Relaxed structures from a DFT study of these cases:
- bis(ethylbenzene)molybdenum adsorbed on a full inhibitor layer of bis(dimethylamino)dimethylsilane (bound by SiMe2(NMe2)2 + H* → SiC4H12N* + C2H7N; 1.8 per nm²) on amorphous Al2O3 with 7.2 OH per nm²
- the reaction [C4H12NSi]* + Mo(PhEt)2 → [C4H12NSi]Mo(PhEt)* + PhEt (Mo(PhEt)2 = bis(ethylbenzene)molybdenum) at a full inhibitor layer of bis(dimethylamino)dimethylsilane (bound by SiMe2(NMe2)2 + H* → SiC4H12N* + C2H7N; 1.8 per nm²) on amorphous Al2O3 with 7.2 OH per nm²
- the reaction O-H* + Mo(PhEt)2 → O-Mo(PhEt)(PhEt·H)* (Mo(PhEt)2 = bis(ethylbenzene)molybdenum) at a full inhibitor layer of bis(dimethylamino)dimethylsilane (bound by SiMe2(NMe2)2 + H* → SiC4H12N* + C2H7N; 1.8 per nm²) on amorphous Al2O3 with 7.2 OH per nm²
- bis(ethylbenzene)molybdenum adsorbed on a full inhibitor layer of bis(dimethylamino)dimethylsilane (bound by SiMe2(NMe2)2 + H* → SiC4H12N* + C2H7N; 1.8 per nm²), less one molecule per cell, on amorphous Al2O3 with 7.2 OH per nm²
- the reaction O-H* + Mo(PhEt)2 → O-Mo(PhEt)(PhEt·H)* (Mo(PhEt)2 = bis(ethylbenzene)molybdenum) at a full inhibitor layer of bis(dimethylamino)dimethylsilane (bound by SiMe2(NMe2)2 + H* → SiC4H12N* + C2H7N; 1.8 per nm²), less one molecule per cell, on amorphous Al2O3 with 7.2 OH per nm²
- the reaction [C4H12NSi]* + Mo(PhEt)2 → [C4H12NSi]Mo(PhEt)* + PhEt (Mo(PhEt)2 = bis(ethylbenzene)molybdenum) at a full inhibitor layer of bis(dimethylamino)dimethylsilane (bound by SiMe2(NMe2)2 + H* → SiC4H12N* + C2H7N; 1.8 per nm²), less one molecule per cell, on amorphous Al2O3 with 7.2 OH per nm²

They can include metastable forms and reference structures, such as a clean host or a free molecule. Learned potentials proposed many of the starting structures, and made any amorphous part.

A slab (Al36C24H56MoN2O61Si2), relaxed in r2SCAN+rVV10 with the first 52 atoms held:
182
Lattice="10.3634 0 0 -0.0736 10.699 0 0 0 35" pbc="T T F"
H 0.559 4.656 6
H 9.607 0.713 6.199
H 5.632 10.403 6.731
O 0.467 5.129 6.829
O 9.748 10.666 6.761
H 9.216 6.821 7.071
O 5.081 10.394 7.52
H 5.85 3.325 7.611
H 1.074 0.032 7.696
O 8.667 6.339 7.703
O 9.895 2.857 7.856
O 7.309 9.059 7.923
O 7.394 1.112 8.008
O 5.21 2.731 8.013
O 2.407 3.369 8.13
Al 9.449 4.684 8.081
Al 1.776 5.05 8.104
O 2.843 6.349 8.106
Al 8.641 10.293 8.097
O 1.708 0.529 8.281
Al 1.059 2.227 8.485
Al 5.694 1.061 8.626
O 7.882 4.029 8.639
O 9.609 8.793 8.656
Al 8.473 2.212 8.85
Al 5.698 9.097 8.78
Al 8.071 7.672 8.858
O 3.776 9.044 9.201
Al 3.864 3.176 9.336
O 0.419 4.942 9.326
O 9.387 0.712 9.424
Al 3.141 7.388 9.432
O 4.031 1.361 9.509
O 6.329 7.542 9.528
Al 2.936 10.63 9.5
O 5.972 10.427 9.972
Al 6.879 4.149 10.114
O 0.801 2.328 10.245
O 5.134 4.168 10.174
Al 10.305 8.272 10.16
O 1.593 7.613 10.329
O 9.011 7.104 10.36
O 7.605 2.534 10.503
O 2.728 4.054 10.619
Al 0.226 0.58 10.739
O 4.096 6.629 10.674
Al 0.954 4.024 10.781
O 1.936 10.629 10.955
O 7.274 5.504 11.122
Al 5.875 6.843 11.183
O 9.971 9.604 11.252
Al 4.009 4.947 11.604
Al 5.881 10.117 11.641
Al 8.893 5.933 11.702
O 10.053 4.544 11.951
Al 8.011 1.814 12.088
Al 1.99 7.261 12.081
O 9.738 1.325 12.215
O 6.366 8.452 12.203
O 4.385 10.535 12.501
O 6.881 0.55 12.581
O 2.475 5.642 12.568
O 5.236 5.97 12.618
O 0.269 7.412 12.655
Al 2.55 10.399 12.688
O 4.513 3.565 12.758
Al 10.102 9.116 12.894
O 2.721 8.537 13.062
O 7.631 3.119 13.179
O 2.313 1.424 13.333
O 8.611 5.913 13.513
O 0.87 10.232 13.536
Al 0.392 1.211 13.717
Al 3.496 2.59 13.827
Al 6.01 3.342 13.769
Al 9.672 4.352 13.81
Al 7.066 8.519 13.887
O 8.815 8.596 13.936
Al 5.363 0.238 14.035
O 0.319 2.922 14.32
Al 2.27 5.35 14.315
Al 5.129 6.151 14.321
O 5.078 1.915 14.488
O 0.548 5.511 14.534
Al 9.954 7.036 14.451
H 1.246 3.248 14.652
O 2.651 3.742 14.814
O 6.489 7.151 14.812
O 6.637 10.013 14.81
O 6.044 4.72 14.903
O 3.489 6.575 14.857
Al 2.836 8.332 14.93
O 3.907 9.964 14.904
O 9.402 0.944 14.955
Al 7.639 5.62 15.095
O 0.962 8.068 15.178
O 8.647 4.12 15.346
Al 8.058 10.663 15.699
Al 9.132 2.507 15.914
O 8.852 6.729 15.941
H 3.924 10.062 15.871
H 0.735 8.406 16.068
H 8.55 7.585 16.32
O 7.631 1.519 16.536
O 3.058 8.512 16.692
H 4.589 1.407 16.849
O 8.527 9.369 16.752
H 0.999 6.032 16.995
H 9.413 9.348 17.142
O 10.152 2.562 17.305
H 0.276 3.368 17.485
H 4.685 3.656 17.475
H 2.614 5.506 17.505
H 1.771 10.648 17.519
H 5.611 5.15 17.58
H 5.103 10.628 17.647
C 5.086 1.017 17.74
C 1.759 6.135 17.774
Si 6.772 1.774 17.968
Si 2.31 7.904 17.982
C 5.396 4.204 18.095
H 0.26 0.199 18.245
N 0.834 8.874 18.173
N 6.612 3.443 18.309
H 7.949 5.081 18.336
C 1.107 10.311 18.317
H 4.441 1.222 18.599
H 1.341 5.734 18.699
C 7.649 4.224 18.959
H 7.767 10.535 18.976
H 2.322 3.374 19.064
H 8.542 3.623 19.132
H 4.908 4.45 19.051
H 10.028 7.37 19.08
C -0.053 8.41 19.247
C 7.738 0.882 19.279
H 9.396 9.008 19.271
H 1.581 10.553 19.281
H 8.743 1.297 19.381
H 4.299 7.439 19.361
C 3.417 8.077 19.474
H 3.774 9.104 19.581
H 7.299 4.622 19.922
H 0.644 1.824 20.049
C 1.953 3.548 20.069
H 0.416 8.491 20.24
H 7.246 0.91 20.253
H 3.15 5.333 20.397
H 2.918 7.792 20.403
C 1 2.665 20.633
H 4.14 0.363 20.665
H 5.557 2.435 20.699
C 2.417 4.657 20.82
C 4.157 0.997 21.546
H 8.165 2.785 21.513
C 4.965 2.162 21.566
H 2.118 9.899 21.621
H 9.873 0.98 21.996
C 0.529 2.847 21.958
Mo 2.823 2.777 22.024
C 1.938 4.866 22.135
C 8.466 2.535 22.532
C 9.869 1.923 22.55
H 4.111 8.693 22.57
C 2.45 10.091 22.646
C 3.351 0.645 22.663
C 4.982 2.986 22.718
H 5.588 3.885 22.732
C 1.012 3.958 22.705
H 2.311 5.699 22.721
H 7.727 1.847 22.943
H 8.439 3.455 23.12
H 2.598 7.983 23.149
C 3.221 8.88 23.174
H 1.549 10.248 23.246
H 10.15 1.687 23.582
H 0.669 4.104 23.725
C 3.378 1.482 23.808
C 4.185 2.649 23.837
H 3.542 9.042 24.205
H 2.759 1.233 24.663
H 4.181 3.288 24.712

A slab (Al36C24H56MoN2O61Si2), relaxed in r2SCAN+rVV10 with the first 52 atoms held:
182
Lattice="10.3634 0 0 -0.0736 10.699 0 0 0 35" pbc="T T F"
H 0.559 4.656 6
H 9.607 0.713 6.199
H 5.632 10.403 6.731
O 0.467 5.129 6.829
O 9.748 10.666 6.761
H 9.216 6.821 7.071
O 5.081 10.394 7.52
H 5.85 3.325 7.611
H 1.074 0.032 7.696
O 8.667 6.339 7.703
O 9.895 2.857 7.856
O 7.309 9.059 7.923
O 7.394 1.112 8.008
O 5.21 2.731 8.013
O 2.407 3.369 8.13
Al 9.449 4.684 8.081
Al 1.776 5.05 8.104
O 2.843 6.349 8.106
Al 8.641 10.293 8.097
O 1.708 0.529 8.281
Al 1.059 2.227 8.485
Al 5.694 1.061 8.626
O 7.882 4.029 8.639
O 9.609 8.793 8.656
Al 8.473 2.212 8.85
Al 5.698 9.097 8.78
Al 8.071 7.672 8.858
O 3.776 9.044 9.201
Al 3.864 3.176 9.336
O 0.419 4.942 9.326
O 9.387 0.712 9.424
Al 3.141 7.388 9.432
O 4.031 1.361 9.509
O 6.329 7.542 9.528
Al 2.936 10.63 9.5
O 5.972 10.427 9.972
Al 6.879 4.149 10.114
O 0.801 2.328 10.245
O 5.134 4.168 10.174
Al 10.305 8.272 10.16
O 1.593 7.613 10.329
O 9.011 7.104 10.36
O 7.605 2.534 10.503
O 2.728 4.054 10.619
Al 0.226 0.58 10.739
O 4.096 6.629 10.674
Al 0.954 4.024 10.781
O 1.936 10.629 10.955
O 7.274 5.504 11.122
Al 5.875 6.843 11.183
O 9.971 9.604 11.252
Al 4.009 4.947 11.604
Al 5.88 10.118 11.642
Al 8.892 5.934 11.702
O 10.053 4.545 11.95
Al 8.01 1.812 12.087
Al 1.991 7.263 12.083
O 9.739 1.325 12.213
O 6.367 8.453 12.205
O 4.384 10.535 12.505
O 6.882 0.547 12.58
O 2.475 5.642 12.567
O 5.237 5.97 12.616
O 0.271 7.415 12.658
Al 2.549 10.394 12.688
O 4.511 3.565 12.766
Al 10.1 9.118 12.894
O 2.723 8.535 13.066
O 7.626 3.115 13.179
O 2.312 1.421 13.335
O 8.613 5.918 13.512
O 0.872 10.228 13.535
Al 0.395 1.208 13.712
Al 3.495 2.587 13.832
Al 6.009 3.339 13.777
Al 9.674 4.357 13.806
Al 7.069 8.523 13.889
O 8.818 8.6 13.941
Al 5.358 0.234 14.041
O 0.314 2.919 14.323
Al 2.271 5.351 14.314
Al 5.134 6.155 14.318
O 5.074 1.912 14.498
O 0.549 5.51 14.533
Al 9.96 7.039 14.454
H 1.251 3.25 14.646
O 2.635 3.737 14.81
O 6.492 7.155 14.812
O 6.639 10.018 14.811
O 9.408 0.935 14.948
O 6.046 4.724 14.902
O 3.493 6.571 14.855
Al 2.837 8.327 14.939
O 3.916 9.945 14.914
Al 7.642 5.623 15.097
O 0.969 8.06 15.192
O 8.65 4.122 15.334
Al 8.058 10.673 15.699
Al 9.155 2.511 15.888
O 8.859 6.733 15.941
H 3.953 10.025 15.883
H 0.754 8.347 16.106
H 8.547 7.584 16.319
O 7.653 1.542 16.532
O 3.062 8.496 16.705
O 8.502 9.383 16.767
H 4.574 1.079 16.929
H 0.993 5.92 17.143
H 9.396 9.343 17.13
H 4.877 4.688 17.166
O 10.17 2.603 17.283
H 0.422 3.337 17.34
H 2.705 5.497 17.317
H 5.418 10.378 17.543
C 5.207 0.718 17.742
H 4.207 3.158 17.735
H 7.184 5.269 17.673
H 1.69 10.578 17.651
C 1.877 6.044 17.777
Si 6.725 1.778 17.922
C 4.924 3.943 17.971
Si 2.342 7.839 17.99
N 6.269 3.416 18.101
N 0.813 8.733 18.172
H 0.138 0.022 18.323
H 8.255 4.059 18.389
C 7.235 4.448 18.408
C 1.009 10.171 18.402
H 4.609 0.718 18.656
H 1.677 5.569 18.74
H 4.596 4.425 18.902
H 10.04 7.125 18.923
H 1.294 2.094 19.136
H 8.084 0.16 19.158
C 10.261 8.165 19.168
H 9.315 8.715 19.175
C 7.783 1.197 19.334
H 4.365 7.493 19.334
H 8.693 1.792 19.444
H 7.048 4.906 19.39
H 1.421 10.389 19.398
C 3.428 8.036 19.494
H 3.683 9.081 19.686
H 10.22 3.98 19.864
C 1.613 2.712 19.966
H 0.31 8.202 20.188
H 7.224 1.233 20.272
H 3.433 1.594 20.365
C 0.791 3.789 20.38
H 2.961 7.623 20.392
C 2.819 2.441 20.659
H 5.827 3.363 20.727
H 1.768 9.67 21.397
H 9.824 10.675 21.377
C 1.19 4.602 21.471
H 5.523 4.791 21.722
C 3.235 3.246 21.755
C 5.705 3.714 21.755
H 0.56 5.422 21.8
H 8.501 1.91 22.111
C 2.412 4.335 22.142
C 10.21 0.577 22.227
Mo 1.138 2.45 22.184
H 6.645 3.546 22.285
C 4.546 2.988 22.442
H 4.741 1.911 22.453
C 1.802 9.771 22.484
C 9.415 1.675 22.642
H 2.851 9.935 22.75
H 1.881 7.619 22.798
C 1.064 0.27 22.891
H 0.25 8.301 22.866
H 2.711 4.952 22.984
C 1.295 8.48 23.13
H 4.473 3.307 23.486
C 9.828 2.479 23.732
C 1.467 1.086 23.981
H 9.229 3.328 24.039
H 1.357 8.536 24.218
C 0.677 2.187 24.4
H 2.403 0.871 24.485
H 1.007 2.807 25.225

A slab (Al36C24H56MoN2O61Si2), relaxed in r2SCAN+rVV10 with the first 52 atoms held:
182
Lattice="10.3634 0 0 -0.0736 10.699 0 0 0 35" pbc="T T F"
H 0.559 4.656 6
H 9.607 0.713 6.199
H 5.632 10.403 6.731
O 0.467 5.129 6.829
O 9.748 10.666 6.761
H 9.216 6.821 7.071
O 5.081 10.394 7.52
H 5.85 3.325 7.611
H 1.074 0.032 7.696
O 8.667 6.339 7.703
O 9.895 2.857 7.856
O 7.309 9.059 7.923
O 7.394 1.112 8.008
O 5.21 2.731 8.013
O 2.407 3.369 8.13
Al 9.449 4.684 8.081
Al 1.776 5.05 8.104
O 2.843 6.349 8.106
Al 8.641 10.293 8.097
O 1.708 0.529 8.281
Al 1.059 2.227 8.485
Al 5.694 1.061 8.626
O 7.882 4.029 8.639
O 9.609 8.793 8.656
Al 8.473 2.212 8.85
Al 5.698 9.097 8.78
Al 8.071 7.672 8.858
O 3.776 9.044 9.201
Al 3.864 3.176 9.336
O 0.419 4.942 9.326
O 9.387 0.712 9.424
Al 3.141 7.388 9.432
O 4.031 1.361 9.509
O 6.329 7.542 9.528
Al 2.936 10.63 9.5
O 5.972 10.427 9.972
Al 6.879 4.149 10.114
O 0.801 2.328 10.245
O 5.134 4.168 10.174
Al 10.305 8.272 10.16
O 1.593 7.613 10.329
O 9.011 7.104 10.36
O 7.605 2.534 10.503
O 2.728 4.054 10.619
Al 0.226 0.58 10.739
O 4.096 6.629 10.674
Al 0.954 4.024 10.781
O 1.936 10.629 10.955
O 7.274 5.504 11.122
Al 5.875 6.843 11.183
O 9.971 9.604 11.252
Al 4.009 4.947 11.604
Al 5.88 10.118 11.642
Al 8.892 5.934 11.702
O 10.053 4.545 11.95
Al 8.01 1.812 12.088
Al 1.991 7.263 12.083
O 9.739 1.325 12.213
O 6.365 8.453 12.205
O 4.384 10.534 12.505
O 6.882 0.547 12.58
O 2.475 5.643 12.567
O 5.237 5.97 12.616
O 0.271 7.415 12.659
Al 2.549 10.394 12.688
O 4.511 3.566 12.765
Al 10.099 9.118 12.894
O 2.723 8.535 13.066
O 7.625 3.115 13.179
O 2.312 1.421 13.334
O 8.613 5.918 13.511
O 0.872 10.228 13.535
Al 0.395 1.208 13.712
Al 3.495 2.587 13.831
Al 6.008 3.339 13.777
Al 9.674 4.357 13.807
Al 7.069 8.523 13.889
O 8.818 8.6 13.942
Al 5.357 0.235 14.041
O 0.313 2.918 14.323
Al 2.271 5.35 14.314
Al 5.134 6.154 14.318
O 5.074 1.912 14.497
O 0.549 5.51 14.533
Al 9.96 7.039 14.454
H 1.251 3.249 14.646
O 2.636 3.737 14.81
O 6.492 7.154 14.812
O 6.637 10.018 14.811
O 9.407 0.935 14.947
O 6.046 4.723 14.903
O 3.493 6.571 14.854
Al 2.837 8.327 14.939
O 3.914 9.948 14.913
Al 7.642 5.622 15.096
O 0.969 8.06 15.193
O 8.649 4.122 15.335
Al 8.057 10.672 15.698
Al 9.155 2.51 15.889
O 8.859 6.732 15.941
H 3.949 10.029 15.882
H 0.755 8.345 16.108
H 8.546 7.584 16.319
O 7.653 1.54 16.532
O 3.065 8.496 16.704
O 8.501 9.381 16.766
H 4.576 1.095 16.921
H 1.004 5.914 17.137
H 9.396 9.343 17.128
H 4.922 4.733 17.213
O 10.172 2.598 17.283
H 0.425 3.33 17.341
H 2.717 5.496 17.315
H 5.4 10.385 17.545
C 5.2 0.729 17.739
H 4.231 3.19 17.712
H 7.235 5.259 17.72
H 1.69 10.573 17.653
C 1.887 6.04 17.772
Si 6.728 1.773 17.925
C 4.951 3.958 17.989
Si 2.346 7.836 17.988
N 6.289 3.414 18.119
N 0.814 8.726 18.168
H 0.137 0.014 18.325
H 8.281 4.025 18.432
C 7.267 4.43 18.447
C 1.008 10.164 18.402
H 4.597 0.739 18.649
H 1.686 5.563 18.735
H 4.612 4.409 18.933
H 10.043 7.114 18.917
H 8.076 0.134 19.148
H 1.311 2.081 19.136
C 10.263 8.155 19.163
H 9.315 8.703 19.172
C 7.781 1.171 19.332
H 4.363 7.491 19.341
H 8.695 1.76 19.448
H 7.077 4.876 19.433
H 1.42 10.378 19.399
C 3.427 8.037 19.494
H 3.685 9.082 19.682
H 10.236 3.972 19.847
C 1.627 2.704 19.964
H 0.312 8.192 20.183
H 7.222 1.203 20.271
H 3.44 1.581 20.38
C 0.805 3.783 20.368
H 2.956 7.63 20.393
C 2.827 2.431 20.665
H 5.836 3.328 20.754
H 1.778 9.685 21.413
H 9.814 10.675 21.381
C 1.201 4.602 21.456
H 5.541 4.763 21.742
C 3.238 3.238 21.762
C 5.712 3.684 21.78
H 0.57 5.425 21.778
H 8.497 1.924 22.087
C 2.417 4.335 22.136
C 10.2 0.585 22.224
Mo 1.135 2.453 22.182
H 6.647 3.509 22.317
H 4.725 1.895 22.482
C 4.541 2.974 22.462
C 1.79 9.78 22.502
C 9.406 1.69 22.626
H 1.861 7.628 22.808
H 0.229 8.309 22.838
H 2.833 9.94 22.79
C 1.049 0.28 22.899
H 2.712 4.954 22.977
C 1.267 8.487 23.129
H 4.46 3.3 23.503
C 9.814 2.5 23.714
C 1.445 1.1 23.989
H 9.217 3.354 24.012
H 1.3 8.538 24.219
C 0.655 2.204 24.397
H 2.374 0.884 24.504
H 0.976 2.823 25.226

A slab (Al36C8H36N2O61Si2), relaxed in r2SCAN+rVV10 with the first 52 atoms held:
145
Lattice="10.3634 0 0 -0.0736 10.699 0 0 0 27.5" pbc="T T F"
H 0.559 4.656 6
H 9.607 0.713 6.199
H 5.632 10.403 6.731
O 0.467 5.129 6.829
O 9.748 10.666 6.761
H 9.216 6.821 7.071
O 5.081 10.394 7.52
H 5.85 3.325 7.611
H 1.074 0.032 7.696
O 8.667 6.339 7.703
O 9.895 2.857 7.856
O 7.309 9.059 7.923
O 7.394 1.112 8.008
O 5.21 2.731 8.013
O 2.407 3.369 8.13
Al 9.449 4.684 8.081
Al 1.776 5.05 8.104
O 2.843 6.349 8.106
Al 8.641 10.293 8.097
O 1.708 0.529 8.281
Al 1.059 2.227 8.485
Al 5.694 1.061 8.626
O 7.882 4.029 8.639
O 9.609 8.793 8.656
Al 8.473 2.212 8.85
Al 5.698 9.097 8.78
Al 8.071 7.672 8.858
O 3.776 9.044 9.201
Al 3.864 3.176 9.336
O 0.419 4.942 9.326
O 9.387 0.712 9.424
Al 3.141 7.388 9.432
O 4.031 1.361 9.509
O 6.329 7.542 9.528
Al 2.936 10.63 9.5
O 5.972 10.427 9.972
Al 6.879 4.149 10.114
O 0.801 2.328 10.245
O 5.134 4.168 10.174
Al 10.305 8.272 10.16
O 1.593 7.613 10.329
O 9.011 7.104 10.36
O 7.605 2.534 10.503
O 2.728 4.054 10.619
Al 0.226 0.58 10.739
O 4.096 6.629 10.674
Al 0.954 4.024 10.781
O 1.936 10.629 10.955
O 7.274 5.504 11.122
Al 5.875 6.843 11.183
O 9.971 9.604 11.252
Al 4.009 4.947 11.604
Al 5.886 10.118 11.64
Al 8.893 5.933 11.704
O 10.055 4.545 11.954
Al 8.014 1.815 12.087
Al 1.987 7.263 12.084
O 9.742 1.329 12.207
O 6.37 8.45 12.201
O 4.386 10.531 12.495
O 6.883 0.554 12.576
O 2.478 5.647 12.575
O 5.235 5.972 12.618
O 0.262 7.411 12.657
Al 2.551 10.395 12.691
O 4.511 3.565 12.756
Al 10.095 9.116 12.897
O 2.723 8.534 13.066
O 7.633 3.124 13.175
O 2.308 1.426 13.325
O 8.609 5.913 13.518
O 0.871 10.227 13.535
Al 0.391 1.206 13.707
Al 3.493 2.591 13.824
Al 6.01 3.34 13.763
Al 9.671 4.35 13.812
Al 7.062 8.513 13.884
Al 5.35 0.24 14.033
O 8.813 8.602 13.955
O 0.314 2.913 14.332
Al 2.27 5.357 14.323
Al 5.13 6.15 14.32
O 5.076 1.917 14.485
O 0.547 5.507 14.539
Al 9.948 7.028 14.457
H 1.247 3.246 14.653
O 2.644 3.743 14.809
O 6.489 7.149 14.816
O 6.622 10.008 14.795
O 9.377 0.931 14.909
O 6.042 4.716 14.897
O 3.494 6.583 14.871
Al 2.835 8.34 14.941
O 3.88 9.99 14.893
Al 7.639 5.611 15.104
O 0.966 8.048 15.17
O 8.65 4.113 15.348
Al 8.041 10.667 15.678
Al 9.16 2.493 15.891
H 3.844 10.12 15.856
O 8.853 6.723 15.951
H 0.77 8.423 16.038
H 8.56 7.577 16.339
O 7.665 1.516 16.539
O 2.976 8.591 16.697
O 8.476 9.369 16.753
H 4.627 1.638 16.998
O 10.193 2.473 17.269
H 0.479 3.165 17.393
H 3.059 5.497 17.375
H 4.993 3.862 17.516
H 6.093 5.24 17.538
H 1.395 6.062 17.455
H 5.218 0.073 17.578
H 8.958 9.575 17.556
C 5.165 1.143 17.81
Si 6.891 1.804 18.011
C 2.363 6.098 17.966
C 5.765 4.355 18.106
H 5.417 7.372 18.086
Si 3.008 7.85 18.142
H 0.39 9.673 18.327
N 6.875 3.472 18.377
H 8.371 4.962 18.424
H 0.237 7.893 18.411
H 4.579 1.247 18.726
C 4.753 7.858 18.805
H 2.244 5.618 18.94
H 5.13 8.874 18.942
C 7.969 4.152 19.05
H 5.314 4.731 19.034
C 0.585 8.779 18.951
H 8.927 1.04 19.181
H 7.595 10.489 19.189
C 7.854 0.863 19.295
H 8.79 3.464 19.251
N 1.988 8.666 19.285
H 2.389 0.067 19.448
H 4.843 7.334 19.759
H -0.03 8.875 19.855
H 7.631 4.594 19.997
C 2.441 9.832 20.019
H 7.564 1.149 20.308
H 3.493 9.734 20.287
H 1.87 9.94 20.949

A slab (Al36C24H56MoN2O61Si2), relaxed in r2SCAN+rVV10 with the first 52 atoms held:
182
Lattice="10.3634 0 0 -0.0736 10.699 0 0 0 35" pbc="T T F"
H 0.559 4.656 6
H 9.607 0.713 6.199
H 5.632 10.403 6.731
O 0.467 5.129 6.829
O 9.748 10.666 6.761
H 9.216 6.821 7.071
O 5.081 10.394 7.52
H 5.85 3.325 7.611
H 1.074 0.032 7.696
O 8.667 6.339 7.703
O 9.895 2.857 7.856
O 7.309 9.059 7.923
O 7.394 1.112 8.008
O 5.21 2.731 8.013
O 2.407 3.369 8.13
Al 9.449 4.684 8.081
Al 1.776 5.05 8.104
O 2.843 6.349 8.106
Al 8.641 10.293 8.097
O 1.708 0.529 8.281
Al 1.059 2.227 8.485
Al 5.694 1.061 8.626
O 7.882 4.029 8.639
O 9.609 8.793 8.656
Al 8.473 2.212 8.85
Al 5.698 9.097 8.78
Al 8.071 7.672 8.858
O 3.776 9.044 9.201
Al 3.864 3.176 9.336
O 0.419 4.942 9.326
O 9.387 0.712 9.424
Al 3.141 7.388 9.432
O 4.031 1.361 9.509
O 6.329 7.542 9.528
Al 2.936 10.63 9.5
O 5.972 10.427 9.972
Al 6.879 4.149 10.114
O 0.801 2.328 10.245
O 5.134 4.168 10.174
Al 10.305 8.272 10.16
O 1.593 7.613 10.329
O 9.011 7.104 10.36
O 7.605 2.534 10.503
O 2.728 4.054 10.619
Al 0.226 0.58 10.739
O 4.096 6.629 10.674
Al 0.954 4.024 10.781
O 1.936 10.629 10.955
O 7.274 5.504 11.122
Al 5.875 6.843 11.183
O 9.971 9.604 11.252
Al 4.009 4.947 11.604
Al 5.879 10.126 11.646
Al 8.895 5.924 11.702
O 10.047 4.535 11.947
Al 8.018 1.814 12.083
Al 1.987 7.27 12.081
O 9.739 1.315 12.229
O 6.367 8.456 12.209
O 2.468 5.648 12.55
O 4.384 10.528 12.526
O 6.887 0.558 12.573
O 5.242 5.96 12.605
O 4.538 3.541 12.727
O 0.263 7.414 12.657
Al 2.536 10.396 12.694
Al 10.092 9.119 12.897
O 2.707 8.55 13.068
O 7.658 3.132 13.17
O 2.328 1.402 13.351
O 8.609 5.9 13.519
O 0.844 10.237 13.565
Al 0.371 1.217 13.748
Al 6.026 3.337 13.743
Al 3.519 2.578 13.802
Al 9.651 4.311 13.818
Al 7.072 8.525 13.889
O 8.819 8.596 13.956
Al 5.347 0.225 14.061
O 0.351 2.924 14.303
Al 2.265 5.353 14.294
Al 5.142 6.154 14.299
Al 9.961 7.013 14.44
O 5.098 1.913 14.494
O 0.541 5.486 14.525
H 1.276 3.259 14.606
O 2.688 3.753 14.759
O 3.506 6.576 14.802
O 6.492 7.157 14.817
O 6.654 10.028 14.805
O 6.051 4.723 14.87
Al 2.856 8.307 14.946
O 9.376 1.014 15.033
O 3.926 9.909 14.956
Al 7.647 5.619 15.097
O 0.994 8.021 15.167
O 8.624 4.093 15.366
Al 8.042 10.69 15.731
O 8.867 6.721 15.94
H 3.989 10.001 15.922
Al 9.101 2.538 16.087
H 0.842 8.206 16.102
H 8.583 7.576 16.329
H 2.54 2.227 16.496
O 7.647 1.468 16.732
O 3.03 8.373 16.73
H 6.361 3.706 16.827
O 8.494 9.364 16.763
H 0.961 0.281 16.871
H 3.466 5.175 16.896
H 4.773 0.722 17.043
H 1.746 5.543 17.015
H 5.699 9.964 17.363
C 2.404 1.788 17.477
O 10.043 2.742 17.484
C 2.709 5.63 17.535
H 8.978 9.555 17.568
H 2.356 10.31 17.622
C 1.707 0.438 17.656
C 5.41 0.214 17.771
H 0.45 8.707 17.776
C 6.303 4.03 17.861
H 5.326 4.514 17.996
H 7.073 4.803 18.035
Si 3.078 7.401 18.024
Si 6.839 1.323 18.206
H 0.101 7.022 18.229
H 5.533 7.393 18.161
H 3.942 3.004 18.434
H 2.635 4.998 18.423
C 3.204 2.228 18.572
C 0.494 7.983 18.596
H 4.713 10.69 18.638
N 6.464 2.909 18.756
Mo 1.021 2.542 18.859
H 0.243 5.031 18.945
C 4.728 7.463 18.899
C 1.053 0.452 19.053
N 1.839 7.929 19.129
H 7.911 10.118 19.298
H 0.154 10.482 19.253
H 10.159 8.336 19.364
H 4.866 8.398 19.448
C 7.835 0.477 19.53
H 4.855 6.635 19.602
H 8.798 0.963 19.69
H 8.52 3.841 19.65
C 0.261 4.32 19.769
C 2.991 1.674 19.853
C 1.909 0.82 20.141
C 6.07 3.232 20.112
H 5.031 3.588 20.146
C 9.39 3.824 20.294
H 2.354 4.635 20.317
H 7.289 0.503 20.477
H 6.692 4.032 20.532
C 1.86 7.546 20.529
C 1.438 4.126 20.585
H 3.562 2.071 20.684
H 1.35 6.596 20.727
H 6.147 2.364 20.767
H 2.888 7.453 20.881
H 1.37 8.312 21.14
H 0.766 10.329 21.535
C 1.652 0.362 21.554
C 9.319 3.32 21.565
H 3.251 9.671 21.574
H 8.374 2.934 21.934
H 3.652 5.379 21.948
C 1.3 3.744 21.958
H 1.295 1.19 22.171
C 2.82 10.451 22.203
H 3.664 0.508 22.364
C 0.076 3.351 22.436
H 3.212 2.999 22.524
C 2.502 3.765 22.86
C 3.227 5.11 22.917
H 2.545 5.909 23.213
H 2.581 10.015 23.176
H 10.331 3.042 23.469
H 4.046 5.075 23.637
H 2.191 3.471 23.866
